Relaxed structures: Fd-3m La2Hf2O7(110) on Pnma MoO3(100)

1 cell of La2Hf2O7(110) on 6 of MoO3(100), with [1-10] along [001]; the film is strained by +3.0% and +2.8% in the plane and −1.9% along its normal. The learned potential PET-MAD placed the film on the substrate, for up to three pairs of terminations. DFT then relaxed up to 6 Å on each side of the interface, with the rest of the substrate held and the rest of the film rigid, and the same atoms of each slab alone.

The strained slab of Fd-3m La2Hf2O7(110) alone (20 Hf, 20 La and 70 O atoms), relaxed in r2SCAN+rVV10:
110
Lattice="0 7.8029 0 -11.0606 0 0 0 0 32" pbc="T T F"
O -2.479 2.085 6.519
O -2.362 6.531 6.541
La -0.979 4.58 6.747
Hf -1.294 0.504 6.851
O -10.826 1.942 7.069
O -10.805 6.722 7.052
O -10.282 4.385 8.439
La -3.846 2.422 8.463
O -5.382 4.375 8.52
O -2.334 4.386 8.525
La -3.886 6.305 8.527
O -5.098 0.469 8.581
O -1.974 0.467 8.648
O -8.826 0.479 8.697
Hf -9.682 2.356 8.663
Hf -9.655 6.412 8.688
O -7.999 2.843 9.781
O -8.019 5.91 9.842
La -6.754 0.52 10.111
O -10.903 2.118 10.167
Hf -6.563 4.366 10.194
O -10.896 6.64 10.175
La -1.27 4.36 10.533
Hf -1.246 0.469 10.553
O -2.538 2.058 10.772
O -5.347 2.759 10.763
O -5.324 5.97 10.753
O -2.541 6.69 10.775
O -8.052 0.464 12.208
O -7.541 4.383 12.204
O -4.72 0.47 12.347
O -0.227 0.508 12.293
La -9.416 2.399 12.331
Hf -3.978 2.405 12.272
O -10.75 4.359 12.299
O -3.057 4.371 12.268
La -9.299 6.235 12.282
Hf -3.978 6.337 12.276
O -2.534 2.057 13.793
O -5.311 2.789 13.791
O -5.314 5.962 13.794
O -2.529 6.686 13.792
La -6.687 0.473 14.129
Hf -1.157 0.473 14.129
Hf -6.685 4.373 14.13
La -1.157 4.375 14.127
O -10.844 2.061 14.467
O -8.059 2.787 14.469
O -8.062 5.961 14.466
O -10.841 6.688 14.465
O -8.588 0.472 15.99
O -5.277 0.473 15.992
O -2.048 0.471 15.992
Hf -9.453 2.424 15.992
La -3.922 2.423 15.991
O -10.313 4.375 15.996
O -5.795 4.37 15.992
O -2.566 4.374 15.992
Hf -9.452 6.325 15.991
La -3.921 6.325 15.992
O -10.844 2.06 17.519
O -8.059 2.784 17.517
O -8.064 5.958 17.518
O -10.841 6.691 17.516
La -6.688 0.474 17.852
Hf -1.155 0.472 17.855
Hf -6.688 4.375 17.854
La -1.157 4.374 17.854
O -2.532 2.059 18.191
O -5.31 2.787 18.19
O -5.313 5.963 18.191
O -2.529 6.689 18.194
O -8.096 0.472 19.716
O -4.783 0.474 19.721
O -0.265 0.468 19.717
La -9.451 2.424 19.716
Hf -3.922 2.424 19.716
O -10.807 4.375 19.716
O -7.578 4.372 19.717
O -3.058 4.373 19.715
La -9.452 6.325 19.716
Hf -3.923 6.326 19.717
O -2.515 2.079 21.22
O -5.322 2.791 21.204
O -5.292 5.946 21.228
O -2.513 6.668 21.212
Hf -1.257 0.472 21.479
La -1.296 4.358 21.478
Hf -6.591 4.363 21.728
La -6.709 0.516 21.785
O -10.902 2.106 21.838
O -10.89 6.655 21.836
O -8.032 2.828 22.114
O -8.023 5.921 22.101
O -8.796 0.483 23.304
Hf -9.671 2.347 23.342
Hf -9.628 6.418 23.311
O -5.11 0.473 23.365
O -2.022 0.455 23.352
O -5.445 4.373 23.456
O -2.341 4.401 23.478
La -3.952 6.286 23.462
La -3.893 2.433 23.559
O -10.229 4.384 23.577
O -10.846 1.907 24.907
O -10.828 6.72 24.923
Hf -1.321 0.509 25.146
La -0.99 4.648 25.252
O -2.536 2.068 25.482
O -2.375 6.519 25.472
